Relaxed structures from a DFT study of interstitial H in amorphous InGaZnO4 of low density (5.24 g/cm³)

They can include metastable forms and reference structures, such as a clean host or a free molecule. Learned potentials proposed many of the starting structures, and made any amorphous part.

A periodic cell (Ga24HIn24O96Zn24, charge +1), relaxed in r2SCAN:
169
Lattice="13.4899 0 0 0 13.4899 0 0 0 13.4899" pbc="T T T"
In 4.905 2.834 0.112
O 11.642 8.289 0.06
O 10.106 11.231 0.326
O 5.606 0.767 0.486
O 9.4 2.667 0.611
O 7.192 10.523 0.65
Zn 8.221 12.157 0.555
O 2.98 2.145 0.774
In 7.574 1.693 0.87
Ga 7.64 7.389 0.897
O 7.926 5.576 0.996
O 0.571 9.157 1.348
In 3.829 0.185 1.511
O 2.59 6.625 1.476
O 8.794 0.157 1.567
O 10.779 4.827 1.559
Zn 0.749 6.097 1.647
O 0.573 4.069 1.74
Ga 12.42 8.443 1.738
Zn 10.756 0.418 1.811
O 6.218 3.086 1.783
O 3.301 10.429 1.779
Zn 2.39 8.676 1.912
Ga 10.074 3.242 2.228
Ga 10.416 10.974 2.189
Ga 7.348 10.056 2.38
In 1.751 2.631 2.591
O 7.655 8.165 2.562
O 11.355 2.055 2.704
O 5.592 6.276 2.709
O 12.801 6.883 2.662
O 11.158 9.357 2.691
In 7.046 4.697 2.786
O 11.389 12.346 2.857
O 2.485 0.714 3
Ga 11.39 5.754 2.994
O 8.882 10.6 3.135
In 3.595 5.839 3.183
O 8.675 3.428 3.331
O 5.758 9.865 3.258
Ga 4.185 10.882 3.327
O 4.599 12.702 3.297
O 3.175 3.834 3.462
O 3.628 7.982 3.478
Ga 5.6 7.991 3.453
Zn 9.554 8.616 3.637
O 10.302 6.801 4.143
O 0.521 2.205 4.234
Ga 12.234 2.686 4.213
O 11.918 4.519 4.288
Ga 3.624 0.399 4.411
Zn 12.002 11.829 4.546
O 7.322 5.189 4.84
O 3.318 10.456 4.865
O 4.398 1.876 5.235
Zn 8.735 3.678 5.18
Ga 3.631 3.56 5.283
O 3.952 5.443 5.294
O 5.713 7.94 5.32
Zn 3.32 8.598 5.305
O 11.813 1.475 5.547
Zn 8.791 6.449 5.499
O 8.74 8.79 5.512
O 0.154 12.227 5.526
In 0.382 0.777 5.766
In 11.68 6.037 5.912
O 11.433 10.623 5.934
Zn 2.134 11.538 5.924
O 2.831 13.356 5.988
O 9.906 4.958 6.223
In 5.766 5.898 6.162
Ga 7.097 8.603 6.379
Ga 10.242 9.379 6.549
O 2.31 3.68 6.56
O 2.488 7.582 6.63
O 8.847 2.545 6.69
Zn 1.918 5.647 6.75
O 13.45 5.789 6.842
Zn 10.479 1.402 6.87
O 5.536 3.891 6.94
Zn 4.308 0.881 7.014
O 7.505 6.842 7.026
O 10.988 7.764 7.013
Zn 13.093 10.925 7.057
O 1.447 10.35 7.256
O 6.161 0.699 7.574
O 0.61 1.435 7.655
In 7.073 2.603 7.775
H 5.03 3.951 7.769
O 6.452 9.563 7.755
Ga 9.896 4.168 7.897
Ga 1.736 8.679 7.896
Ga 1.96 2.643 8.046
O 9.601 10.092 8.137
O 10.256 0.048 8.169
Zn 10.587 11.747 8.382
O 3.531 1.81 8.535
O 11.031 2.775 8.466
O 5.236 6.598 8.526
Zn 13.055 6.36 8.614
O 8.186 4.321 8.686
O 2.295 5.559 8.718
O 10.919 5.569 8.714
O 0.208 8.211 8.777
O 12.355 11.143 8.811
Zn 10.46 7.494 8.884
Zn 5.081 8.862 8.947
Zn 12.912 2.174 9.022
Ga 6.817 0.022 9.143
In 7.238 6.222 9.086
O 3.159 8.502 9.288
In 7.933 9.7 9.333
Ga 3.606 6.602 9.353
O 7.616 11.93 9.51
O 8.062 1.403 9.603
O 1.064 3.134 9.568
O 5.894 3.155 9.589
O 8.679 7.619 9.634
In 10.194 1.221 9.912
Ga 4.602 1.938 10.021
In 12.732 9.639 10.088
O 5.371 0.253 10.309
Zn 11.215 4.571 10.33
O 13.015 5.593 10.436
O 6.314 8.791 10.403
O 12.181 1.242 10.562
In 1.487 4.885 10.563
In 7.744 3.281 10.675
O 11.137 8.328 10.656
O 9.863 3.197 11.054
O 7.533 5.491 11.107
Ga 8.465 12.12 11.129
O 10.137 12.838 11.136
O 3.039 6.386 11.156
Zn 2.222 8.332 11.151
Zn 9.004 6.861 11.432
O 8.609 10.28 11.385
O 0.372 8.555 11.525
O 3.897 2.187 11.7
O 10.568 5.795 11.886
In 12.382 7.022 11.964
O 12.082 10.727 12.025
O 5.207 10.91 12.161
In 5.433 12.981 12.241
Ga 12.557 1.434 12.312
O 1.571 10.979 12.296
O 0.901 1.007 12.448
O 1.571 3.865 12.379
In 6.671 9.396 12.354
Zn 1.501 12.769 12.445
O 7.533 13.011 12.406
Ga 2.275 2.207 12.516
In 10.268 9.421 12.462
Ga 11.188 12.248 12.549
O 6.883 3.047 12.601
O 12.226 3.16 12.859
In 6.617 5.197 12.911
O 8.598 8.092 12.949
O 3.137 8.611 12.851
In 10.299 4.104 13.003
Zn 0.204 9.828 13.047
In 3.841 6.742 13.204
In 3.449 10.625 13.2
O 3.408 12.824 13.168
O 4.646 4.88 13.305
O 0.007 5.977 13.33
O 6.01 7.487 13.365
O 11.791 0.204 13.466
Ga 0.113 4.179 13.468

A periodic cell (Ga24HIn24O96Zn24, charge +1), relaxed in HSE06:
169
Lattice="13.4899 0 0 0 13.4899 0 0 0 13.4899" pbc="T T T"
In 4.908 2.851 0.093
O 11.634 8.289 0.054
O 10.107 11.236 0.338
O 5.609 0.789 0.476
O 9.371 2.693 0.601
Zn 8.219 12.171 0.559
O 7.214 10.518 0.664
O 2.989 2.16 0.765
In 7.561 1.716 0.898
Ga 7.64 7.404 0.882
O 7.907 5.591 0.981
O 0.551 9.171 1.347
In 3.85 0.211 1.51
O 2.595 6.618 1.469
O 8.782 0.181 1.567
O 10.763 4.824 1.566
Zn 0.754 6.069 1.624
O 0.573 4.041 1.707
Ga 12.414 8.439 1.73
Zn 10.756 0.403 1.826
O 6.201 3.104 1.78
O 3.296 10.414 1.783
Zn 2.372 8.672 1.897
Ga 10.055 3.239 2.217
Ga 10.406 10.966 2.197
Ga 7.355 10.045 2.389
O 7.701 8.17 2.543
In 1.733 2.617 2.582
O 12.809 6.876 2.635
O 11.331 2.056 2.701
O 5.597 6.289 2.709
O 11.146 9.346 2.68
In 7.06 4.708 2.755
O 11.39 12.326 2.866
O 2.531 0.743 3.004
Ga 11.409 5.745 2.984
O 8.875 10.615 3.147
In 3.608 5.829 3.159
O 5.748 9.848 3.235
O 8.653 3.402 3.314
Ga 4.181 10.881 3.32
O 4.605 12.697 3.276
O 3.093 3.862 3.459
O 3.606 7.956 3.487
Ga 5.562 7.994 3.465
Zn 9.548 8.594 3.621
O 0.491 2.161 4.206
Ga 12.219 2.686 4.196
O 10.349 6.793 4.151
O 11.934 4.516 4.278
Ga 3.663 0.402 4.413
Zn 12.024 11.789 4.545
O 7.38 5.214 4.783
O 3.295 10.443 4.838
O 4.393 1.904 5.236
Zn 8.734 3.678 5.163
O 4.022 5.406 5.244
Ga 3.592 3.564 5.253
O 5.748 7.919 5.309
Zn 3.224 8.594 5.283
O 11.78 1.499 5.544
Zn 8.825 6.464 5.514
O 8.751 8.754 5.518
O 0.163 12.239 5.536
In 0.3 0.781 5.762
In 11.677 6.034 5.893
O 11.451 10.595 5.939
Zn 2.17 11.543 5.952
O 2.949 13.307 5.994
In 5.826 5.868 6.066
O 9.919 4.947 6.223
Ga 7.103 8.582 6.386
Ga 10.248 9.365 6.55
O 2.311 3.7 6.558
O 2.442 7.574 6.628
O 8.824 2.544 6.675
Zn 1.872 5.647 6.797
Zn 10.437 1.401 6.869
O 13.412 5.78 6.856
Zn 4.334 0.866 7.023
O 5.626 3.95 6.989
O 7.485 6.811 7.025
O 10.973 7.744 7.013
Zn 13.112 10.911 7.067
O 1.465 10.337 7.257
O 6.183 0.707 7.594
O 0.631 1.424 7.626
In 7.091 2.599 7.798
H 5.101 4.021 7.798
O 6.467 9.548 7.751
Ga 9.906 4.168 7.899
Ga 1.734 8.671 7.919
Ga 1.97 2.638 8.029
O 9.593 10.086 8.127
O 10.276 0.045 8.176
Zn 10.592 11.738 8.37
O 3.539 1.816 8.534
O 11.026 2.77 8.461
Zn 13.002 6.38 8.617
O 8.208 4.305 8.703
O 2.322 5.556 8.743
O 10.902 5.572 8.73
O 5.251 6.655 8.657
O 0.187 8.221 8.773
O 12.356 11.126 8.816
Zn 10.416 7.493 8.883
Zn 12.919 2.153 9.004
Zn 5.101 8.832 8.965
In 7.241 6.182 9.075
Ga 6.826 0.028 9.162
O 3.141 8.498 9.303
In 7.929 9.718 9.333
Ga 3.603 6.608 9.409
O 1.051 3.151 9.522
O 7.636 11.943 9.512
O 8.077 1.401 9.621
O 5.914 3.135 9.604
O 8.637 7.616 9.627
In 10.204 1.221 9.909
Ga 4.606 1.935 10.021
In 12.707 9.626 10.091
O 5.373 0.251 10.322
Zn 11.202 4.583 10.344
O 13.007 5.604 10.441
O 6.316 8.91 10.427
In 1.464 4.882 10.544
O 12.182 1.247 10.558
In 7.754 3.271 10.692
O 11.123 8.321 10.66
O 9.863 3.193 11.06
O 7.535 5.48 11.104
Ga 8.475 12.123 11.132
O 3.002 6.388 11.188
Zn 2.207 8.343 11.175
O 10.132 12.864 11.162
Zn 8.995 6.863 11.427
O 8.637 10.291 11.384
O 0.349 8.561 11.523
O 3.894 2.199 11.693
O 10.561 5.791 11.901
In 12.37 7.023 11.969
O 12.063 10.728 12.025
O 5.203 10.927 12.227
In 5.433 12.983 12.25
Ga 12.564 1.422 12.306
O 1.55 3.852 12.343
O 1.583 10.982 12.308
O 0.911 1.01 12.434
In 6.68 9.428 12.372
Zn 1.531 12.777 12.444
O 7.52 12.987 12.402
Ga 2.279 2.213 12.515
In 10.267 9.424 12.467
O 6.877 3.064 12.606
Ga 11.18 12.247 12.558
O 12.219 3.143 12.857
In 6.617 5.209 12.896
O 8.601 8.1 12.938
O 3.136 8.614 12.869
In 10.31 4.095 13.002
Zn 0.195 9.842 13.04
In 3.843 6.749 13.201
In 3.442 10.627 13.219
O 3.417 12.831 13.193
O 4.657 4.897 13.295
O 13.474 5.96 13.321
Ga 0.106 4.167 13.442
O 6.014 7.502 13.353
O 11.809 0.194 13.465

A periodic cell (Ga24HIn24O96Zn24, charge -1), relaxed in r2SCAN:
169
Lattice="13.4899 0 0 0 13.4899 0 0 0 13.4899" pbc="T T T"
In 4.93 2.808 0.092
Ga 0.128 4.137 0.06
O 11.626 8.27 0.053
O 10.116 11.214 0.313
O 5.625 0.738 0.484
Zn 8.24 12.146 0.52
O 9.423 2.671 0.593
O 7.208 10.517 0.628
In 7.599 1.684 0.826
O 3.011 2.155 0.805
Ga 7.621 7.372 0.867
O 7.924 5.563 0.958
O 0.569 9.127 1.334
O 8.814 0.148 1.536
In 3.831 0.177 1.508
O 2.592 6.565 1.505
O 10.799 4.831 1.583
O 6.246 3.067 1.746
Zn 0.739 6.114 1.653
Ga 12.411 8.435 1.727
O 3.281 10.463 1.745
Zn 10.769 0.428 1.798
O 0.647 4.074 1.807
Zn 2.421 8.664 1.83
Ga 10.078 3.248 2.221
Ga 10.416 10.97 2.173
Ga 7.339 10.049 2.356
O 7.61 8.156 2.527
O 11.368 2.063 2.696
In 1.863 2.684 2.71
In 7.043 4.691 2.743
O 5.558 6.25 2.704
O 12.787 6.882 2.657
O 11.173 9.371 2.686
O 11.356 12.353 2.863
O 2.468 0.702 2.991
Ga 11.378 5.764 3.051
O 8.881 10.572 3.115
O 5.749 9.876 3.226
O 8.651 3.368 3.301
In 3.569 5.836 3.251
Ga 4.17 10.879 3.292
O 4.589 12.699 3.29
O 3.636 8.02 3.432
Ga 5.601 7.986 3.411
O 3.362 3.794 3.593
Zn 9.55 8.614 3.623
O 10.247 6.822 4.093
Ga 12.241 2.688 4.218
O 0.532 2.224 4.266
O 11.921 4.522 4.334
Ga 3.586 0.366 4.417
Zn 11.947 11.836 4.565
O 7.379 5.271 4.736
O 3.304 10.484 4.831
Zn 8.66 3.678 5.149
O 4.387 1.76 5.287
O 5.724 7.943 5.272
Zn 3.33 8.617 5.276
O 3.815 5.612 5.366
O 11.791 1.463 5.529
Ga 3.876 3.577 5.481
Zn 8.823 6.475 5.478
O 8.71 8.783 5.503
O 0.087 12.233 5.515
In 0.39 0.767 5.78
O 11.393 10.608 5.945
Zn 2.075 11.521 5.875
O 2.708 13.351 5.966
In 5.772 5.885 6.075
In 11.698 5.908 6.112
O 9.867 4.913 6.178
Ga 7.068 8.584 6.386
O 5.511 3.873 6.5
Ga 10.214 9.341 6.545
O 8.749 2.547 6.689
O 2.46 3.736 6.684
Zn 2.087 5.753 6.738
O 2.506 7.731 6.665
Zn 10.421 1.397 6.829
O 0.063 5.773 6.838
Zn 4.246 0.804 7.044
O 7.476 6.812 7.002
O 10.95 7.722 6.997
Zn 13.061 10.897 7.078
O 1.422 10.443 7.267
O 6.139 0.687 7.567
O 0.576 1.524 7.636
In 6.817 2.705 7.596
O 6.384 9.461 7.79
Ga 9.765 4.085 7.852
Ga 1.863 8.824 7.998
O 10.238 0.021 8.118
Ga 1.977 2.659 8.075
O 9.543 10.074 8.107
Zn 10.536 11.715 8.336
O 10.98 2.73 8.403
O 3.439 1.645 8.593
O 8.063 4.291 8.628
O 10.787 5.494 8.626
Zn 0.009 6.467 8.616
O 5.188 6.599 8.634
O 0.206 8.371 8.698
O 2.08 5.893 8.795
O 12.3 11.156 8.825
Zn 10.497 7.432 8.884
Zn 12.882 2.272 8.991
Zn 4.968 8.684 9.038
Ga 6.841 0.059 9.136
In 7.221 6.233 9.064
In 7.876 9.681 9.314
O 3.105 8.875 9.397
O 5.936 2.994 9.539
Ga 3.788 5.81 9.524
O 7.608 11.923 9.477
O 1.052 3.193 9.572
O 8.693 7.603 9.608
O 8.127 1.287 9.755
In 10.227 1.182 9.878
H 3.956 4.296 9.906
Ga 4.57 1.889 10.011
In 12.748 9.651 10.091
O 5.369 0.209 10.296
Zn 11.192 4.63 10.264
O 12.98 5.641 10.379
O 6.327 8.729 10.423
O 12.201 1.288 10.547
In 7.762 3.221 10.605
In 1.434 4.911 10.641
O 11.145 8.322 10.642
O 9.892 3.228 11.019
O 7.549 5.457 11.073
Zn 2.296 8.306 11.071
Ga 8.475 12.13 11.08
O 10.168 12.809 11.123
O 3.012 6.392 11.231
Zn 8.994 6.85 11.403
O 8.612 10.283 11.365
O 0.403 8.515 11.504
O 3.907 2.107 11.722
O 10.572 5.809 11.879
In 12.395 7.019 11.958
O 12.1 10.701 12.027
O 5.216 10.896 12.162
In 5.441 12.97 12.227
Ga 12.567 1.43 12.304
In 6.683 9.385 12.339
O 1.563 10.983 12.281
O 1.558 3.832 12.418
In 10.268 9.402 12.425
Zn 1.506 12.766 12.447
O 7.545 12.989 12.387
O 0.909 1.001 12.459
Ga 11.204 12.221 12.538
Ga 2.293 2.191 12.551
O 6.901 3.017 12.559
O 12.239 3.128 12.931
In 6.627 5.165 12.863
O 8.593 8.081 12.93
In 10.325 4.104 12.978
O 3.058 8.586 12.951
Zn 0.251 9.773 13.023
In 3.826 6.712 13.22
In 3.444 10.607 13.158
O 3.411 12.818 13.161
O 4.664 4.85 13.275
O 13.48 5.93 13.333
O 11.802 0.185 13.45
O 5.994 7.472 13.351

A periodic cell (Ga24HIn24O96Zn24, charge -1), relaxed in HSE06:
169
Lattice="13.4899 0 0 0 13.4899 0 0 0 13.4899" pbc="T T T"
Ga 0.123 4.124 0.043
O 11.631 8.275 0.043
In 4.933 2.827 0.073
O 10.122 11.216 0.323
O 5.627 0.76 0.471
Zn 8.245 12.157 0.522
O 9.397 2.696 0.587
O 7.24 10.509 0.645
In 7.588 1.701 0.841
O 3.024 2.175 0.794
O 7.905 5.579 0.949
Ga 7.62 7.388 0.854
O 0.559 9.13 1.337
In 3.851 0.208 1.504
O 8.803 0.171 1.533
O 2.603 6.56 1.503
O 10.781 4.827 1.593
Zn 0.749 6.093 1.629
O 6.239 3.083 1.734
Ga 12.41 8.424 1.718
Zn 10.771 0.411 1.81
O 0.661 4.054 1.78
Zn 2.41 8.662 1.837
O 3.28 10.449 1.751
Ga 10.064 3.243 2.214
Ga 10.412 10.954 2.178
Ga 7.351 10.041 2.369
O 7.631 8.156 2.519
O 12.797 6.869 2.635
O 11.345 2.059 2.699
In 1.862 2.687 2.714
In 7.058 4.697 2.718
O 5.567 6.248 2.726
O 11.16 9.349 2.67
O 11.356 12.33 2.868
O 2.506 0.731 2.984
Ga 11.4 5.75 3.043
O 8.884 10.574 3.132
In 3.579 5.833 3.242
O 5.747 9.87 3.205
O 8.638 3.355 3.29
Ga 4.173 10.882 3.286
O 4.59 12.701 3.271
O 3.633 8.004 3.434
Ga 5.59 7.991 3.409
O 3.332 3.809 3.6
Zn 9.558 8.594 3.63
O 10.316 6.816 4.132
O 0.515 2.19 4.242
Ga 12.232 2.678 4.209
O 11.934 4.511 4.324
Ga 3.61 0.374 4.413
Zn 11.96 11.81 4.568
O 7.425 5.288 4.693
O 3.304 10.478 4.815
Zn 8.671 3.681 5.138
O 4.388 1.772 5.289
O 3.846 5.611 5.348
O 5.748 7.938 5.257
Zn 3.3 8.615 5.265
O 11.778 1.472 5.531
Ga 3.88 3.586 5.481
Zn 8.846 6.482 5.5
O 8.717 8.749 5.519
O 0.092 12.243 5.517
In 0.351 0.767 5.771
O 11.405 10.58 5.946
Zn 2.098 11.523 5.886
In 5.813 5.865 5.977
O 2.761 13.33 5.958
In 11.693 5.933 6.066
O 9.884 4.909 6.184
Ga 7.065 8.566 6.396
O 5.54 3.881 6.472
Ga 10.215 9.335 6.557
O 8.731 2.551 6.679
O 2.471 3.749 6.685
Zn 2.07 5.757 6.75
O 2.484 7.732 6.661
Zn 10.395 1.397 6.831
O 0.034 5.79 6.827
Zn 4.253 0.783 7.044
O 7.441 6.784 7
O 10.936 7.712 7.005
Zn 13.073 10.883 7.086
O 1.433 10.438 7.262
O 6.147 0.695 7.582
O 0.594 1.514 7.612
In 6.811 2.708 7.59
O 6.395 9.454 7.79
Ga 9.765 4.085 7.856
Ga 1.864 8.824 8.005
O 10.247 0.024 8.129
Ga 1.983 2.657 8.061
O 9.53 10.081 8.101
Zn 10.541 11.715 8.342
O 10.97 2.725 8.403
O 3.442 1.65 8.587
O 8.058 4.275 8.627
Zn 0.001 6.477 8.609
O 10.744 5.49 8.656
O 0.204 8.381 8.7
O 2.078 5.903 8.806
O 5.199 6.629 8.767
O 12.298 11.135 8.83
Zn 10.46 7.42 8.887
Zn 12.885 2.24 8.973
In 7.219 6.202 9.055
Zn 4.973 8.696 9.075
Ga 6.842 0.068 9.151
In 7.872 9.7 9.315
O 3.095 8.884 9.404
O 5.942 2.979 9.534
O 1.035 3.206 9.531
O 7.614 11.936 9.483
Ga 3.779 5.817 9.562
O 8.651 7.604 9.603
O 8.133 1.282 9.782
In 10.226 1.187 9.879
H 3.92 4.284 9.912
Ga 4.569 1.889 10.008
In 12.727 9.633 10.093
O 5.366 0.211 10.309
Zn 11.18 4.638 10.279
O 12.977 5.648 10.38
O 6.326 8.842 10.448
O 12.193 1.294 10.548
In 7.76 3.214 10.607
In 1.417 4.9 10.618
O 11.132 8.311 10.648
O 9.882 3.225 11.025
O 7.553 5.449 11.07
Zn 2.285 8.305 11.078
Ga 8.48 12.135 11.084
O 10.163 12.827 11.14
O 2.981 6.379 11.252
Zn 8.99 6.85 11.398
O 8.637 10.295 11.368
O 0.384 8.515 11.502
O 3.904 2.123 11.715
O 10.569 5.802 11.897
In 12.388 7.016 11.959
O 12.082 10.698 12.021
O 5.214 10.914 12.232
In 5.439 12.972 12.233
Ga 12.574 1.418 12.301
O 1.57 10.986 12.307
O 0.917 1.005 12.446
O 1.532 3.819 12.385
In 6.693 9.418 12.36
In 10.271 9.404 12.426
O 7.533 12.968 12.387
Ga 11.198 12.218 12.541
Zn 1.536 12.774 12.452
Ga 2.297 2.197 12.551
O 6.894 3.031 12.555
O 12.232 3.108 12.939
In 6.635 5.171 12.851
O 8.601 8.086 12.924
O 3.07 8.586 12.947
In 10.333 4.09 12.972
Zn 0.243 9.777 13.018
In 3.828 6.719 13.215
In 3.437 10.606 13.179
O 3.421 12.826 13.184
O 4.682 4.872 13.269
O 13.454 5.912 13.329
O 5.999 7.493 13.347
O 11.818 0.172 13.445

A periodic cell (Ga24HIn24O96Zn24, charge +1), relaxed in r2SCAN:
169
Lattice="13.4899 0 0 0 13.4899 0 0 0 13.4899" pbc="T T T"
In 4.927 2.805 0.04
Ga 0.139 4.13 0.053
O 11.607 8.258 0.064
O 10.122 11.194 0.334
O 5.622 0.739 0.421
O 9.409 2.656 0.523
Zn 8.249 12.125 0.543
O 7.206 10.501 0.646
In 7.6 1.644 0.765
O 3.007 2.158 0.78
Ga 7.606 7.361 0.868
O 7.875 5.55 0.962
O 0.552 9.143 1.345
O 8.823 0.139 1.535
In 3.847 0.211 1.49
O 10.794 4.823 1.538
O 2.564 6.58 1.561
O 6.227 3 1.713
Zn 0.708 6.109 1.666
Ga 12.402 8.426 1.736
Zn 10.778 0.401 1.805
O 0.671 4.076 1.8
O 3.266 10.5 1.779
Zn 2.399 8.697 1.888
Ga 10.081 3.224 2.141
Ga 10.411 10.941 2.199
Ga 7.333 10.023 2.373
O 7.536 8.117 2.542
O 11.366 2.058 2.667
In 1.899 2.712 2.713
In 6.988 4.624 2.692
O 12.746 6.866 2.663
O 11.179 9.349 2.721
O 5.51 6.19 2.812
O 11.356 12.328 2.872
O 2.567 0.772 3.036
Ga 11.32 5.754 3.025
O 8.884 10.497 3.146
O 8.671 3.378 3.238
O 5.74 9.872 3.239
O 4.681 12.759 3.249
In 3.49 5.885 3.339
Ga 4.22 10.956 3.271
Ga 5.597 7.964 3.408
O 3.617 8.047 3.489
O 3.418 3.82 3.618
Zn 9.568 8.582 3.662
O 10.174 6.767 4.115
O 0.522 2.256 4.245
Ga 12.225 2.701 4.18
O 11.882 4.529 4.327
Ga 3.732 0.434 4.419
Zn 11.989 11.798 4.548
O 7.378 5.079 4.739
O 3.336 10.621 4.808
Zn 8.836 3.546 5.076
O 4.581 1.807 5.31
H 6.63 4.809 5.342
O 5.641 8.009 5.294
Zn 3.546 8.822 5.318
O 11.773 1.5 5.518
Ga 3.911 3.567 5.464
O 3.396 5.643 5.49
Zn 8.672 6.427 5.547
O 0.128 12.246 5.514
O 8.723 8.674 5.572
In 0.357 0.802 5.742
O 11.451 10.575 5.928
Zn 2.102 11.627 5.857
O 2.816 13.421 5.954
In 11.624 5.937 6.057
O 9.803 4.931 6.174
O 5.505 4.216 6.385
Ga 7.048 8.576 6.387
O 2.457 3.434 6.645
In 4.988 6.364 6.631
Ga 10.258 9.334 6.558
O 8.727 2.561 6.694
Zn 1.827 5.289 6.72
Zn 10.42 1.382 6.843
O 0.008 5.835 6.818
Zn 4.314 0.773 7.046
O 7.212 6.774 6.993
O 11.049 7.748 7.03
O 3.279 8.014 6.993
Zn 13.117 10.908 7.057
O 1.509 10.452 7.234
In 6.733 2.862 7.523
O 6.193 0.802 7.574
O 0.532 1.352 7.676
Ga 9.745 4.068 7.838
O 6.43 9.549 7.769
Ga 2.001 8.897 8.005
O 10.221 0.032 8.149
Ga 1.976 2.417 8.095
O 9.602 10.098 8.103
O 10.977 2.731 8.383
Zn 10.595 11.743 8.354
O 3.463 1.51 8.63
O 8.038 4.308 8.606
O 10.778 5.489 8.589
Zn 13.47 6.51 8.608
O 2.111 5.788 8.712
O 0.403 8.376 8.742
O 5.12 6.594 8.76
O 12.357 11.134 8.8
Zn 10.512 7.419 8.889
Zn 12.858 2.237 8.975
Zn 5.065 8.939 9.025
Ga 6.907 0.102 9.107
In 7.217 6.242 9.058
In 7.955 9.715 9.314
O 5.837 3.115 9.492
O 1.058 3.16 9.499
Ga 3.451 6.726 9.502
O 7.639 11.95 9.471
O 8.697 7.615 9.571
O 3.184 8.649 9.582
O 8.128 1.326 9.8
In 10.22 1.211 9.906
Ga 4.611 1.865 10.008
In 12.754 9.644 10.088
Zn 11.197 4.636 10.227
O 5.439 0.221 10.292
O 13.001 5.655 10.344
O 6.369 8.781 10.405
O 12.194 1.308 10.559
In 7.726 3.255 10.568
In 1.436 4.852 10.595
O 11.158 8.319 10.625
O 9.881 3.258 10.972
O 7.548 5.49 11.047
Ga 8.49 12.148 11.086
O 10.184 12.817 11.13
O 2.912 6.376 11.258
Zn 2.196 8.421 11.346
Zn 8.999 6.865 11.386
O 8.635 10.294 11.368
O 0.329 8.539 11.557
O 3.888 2.158 11.676
O 10.572 5.813 11.848
In 12.378 6.999 11.975
O 12.105 10.716 12.033
O 5.213 10.871 12.141
O 1.615 10.91 12.249
In 5.462 12.944 12.206
Ga 12.582 1.413 12.314
In 6.707 9.387 12.346
O 0.92 0.945 12.419
O 1.534 3.792 12.376
In 10.272 9.405 12.44
Zn 1.533 12.711 12.388
O 7.561 12.975 12.409
Ga 2.283 2.155 12.532
O 6.881 3.044 12.514
Ga 11.195 12.227 12.56
In 6.611 5.186 12.826
O 12.248 3.114 12.938
In 10.335 4.087 12.926
O 8.578 8.077 12.929
O 3.098 8.581 13.066
Zn 0.187 9.845 13.066
O 4.65 4.849 13.246
In 3.483 10.626 13.219
O 3.416 12.817 13.151
O 0.011 5.924 13.325
In 3.815 6.689 13.297
O 5.981 7.459 13.345
O 11.816 0.178 13.468
